Relaxed structures: CrRu2Sn

In CrRu2Sn, one Sn atom in 8 was replaced by Al, Ga or Cd. All runs used one cell of 32 atoms, in which the atoms and the lattice relaxed.

CrRu2Sn (R-3m), spin-polarized, relaxed in r2SCAN:
{"group": "R-3m", "cell": {"a": 4.378, "c": 10.714}, "sites": [["Cr", "3a", 0, 0, 0], ["Ru", "6c", 0, 0, 0.25], ["Sn", "3b", 0, 0, 0.5]]}

Al substituting for Sn in CrRu2Sn (R-3m), 1 in 8, spin-polarized, relaxed in r2SCAN:
{"group": "R-3m", "cell": {"a": 8.718, "c": 21.331}, "sites": [["Al", "3a", 0, 0, 0], ["Cr", "6c", 0, 0, 0.2499], ["Cr", "18h", 0.0038, 0.5019, 0.749], ["Ru", "6c", 0, 0, 0.1223], ["Ru", "6c", 0, 0, 0.3746], ["Ru", "18h", 0.0008, 0.5004, 0.8751], ["Ru", "18h", 0.0071, 0.5035, 0.6259], ["Sn", "3b", 0, 0, 0.5], ["Sn", "9d", 0, 0.5, 0.5], ["Sn", "9e", 0, 0.5, 0]]}

Al substituting for Sn in CrRu2Sn (R-3m), 1 in 8, spin-polarized, relaxed in PBEsol:
{"group": "R-3m", "cell": {"a": 8.664, "c": 21.193}, "sites": [["Al", "3a", 0, 0, 0], ["Cr", "6c", 0, 0, 0.2499], ["Cr", "18h", 0.0041, 0.5021, 0.7489], ["Ru", "6c", 0, 0, 0.1222], ["Ru", "6c", 0, 0, 0.3746], ["Ru", "18h", 0.0008, 0.5004, 0.8751], ["Ru", "18h", 0.0075, 0.5037, 0.6259], ["Sn", "3b", 0, 0, 0.5], ["Sn", "9d", 0, 0.5, 0.5], ["Sn", "9e", 0, 0.5, 0]]}

Ga substituting for Sn in CrRu2Sn (R-3m), 1 in 8, spin-polarized, relaxed in r2SCAN:
{"group": "R-3m", "cell": {"a": 8.719, "c": 21.334}, "sites": [["Cr", "6c", 0, 0, 0.25], ["Cr", "18h", 0.0033, 0.5016, 0.7491], ["Ga", "3a", 0, 0, 0], ["Ru", "6c", 0, 0, 0.1226], ["Ru", "6c", 0, 0, 0.3747], ["Ru", "18h", 0.0007, 0.5003, 0.8751], ["Ru", "18h", 0.0064, 0.5032, 0.6258], ["Sn", "3b", 0, 0, 0.5], ["Sn", "9d", 0, 0.5, 0.5], ["Sn", "9e", 0, 0.5, 0]]}

Ga substituting for Sn in CrRu2Sn (R-3m), 1 in 8, spin-polarized, relaxed in PBEsol:
{"group": "R-3m", "cell": {"a": 8.665, "c": 21.196}, "sites": [["Cr", "6c", 0, 0, 0.2499], ["Cr", "18h", 0.0035, 0.5017, 0.749], ["Ga", "3a", 0, 0, 0], ["Ru", "6c", 0, 0, 0.1224], ["Ru", "6c", 0, 0, 0.3747], ["Ru", "18h", 0.0007, 0.5003, 0.8751], ["Ru", "18h", 0.0068, 0.5034, 0.6259], ["Sn", "3b", 0, 0, 0.5], ["Sn", "9d", 0, 0.5, 0.5], ["Sn", "9e", 0, 0.5, 0]]}

Cd substituting for Sn in CrRu2Sn (R-3m), 1 in 8, spin-polarized, relaxed in r2SCAN:
{"group": "R-3m", "cell": {"a": 8.756, "c": 21.427}, "sites": [["Cd", "3a", 0, 0, 0], ["Cr", "6c", 0, 0, 0.2501], ["Cr", "18h", 0.0029, 0.5015, 0.7492], ["Ru", "6c", 0, 0, 0.1262], ["Ru", "6c", 0, 0, 0.3754], ["Ru", "18h", 0.0012, 0.5006, 0.1252], ["Ru", "18h", 0.003, 0.5015, 0.3754], ["Sn", "3b", 0, 0, 0.5], ["Sn", "9d", 0, 0.5, 0.5], ["Sn", "9e", 0, 0.5, 0]]}

Cd substituting for Sn in CrRu2Sn (R-3m), 1 in 8, spin-polarized, relaxed in PBEsol:
{"group": "R-3m", "cell": {"a": 8.692, "c": 21.285}, "sites": [["Cd", "3a", 0, 0, 0], ["Cr", "6c", 0, 0, 0.2501], ["Cr", "18h", 0.0039, 0.502, 0.749], ["Ru", "6c", 0, 0, 0.1261], ["Ru", "6c", 0, 0, 0.3755], ["Ru", "18h", 0.0014, 0.5007, 0.1252], ["Ru", "18h", 0.0029, 0.5014, 0.3754], ["Sn", "3b", 0, 0, 0.5], ["Sn", "9d", 0, 0.5, 0.5], ["Sn", "9e", 0, 0.5, 0]]}
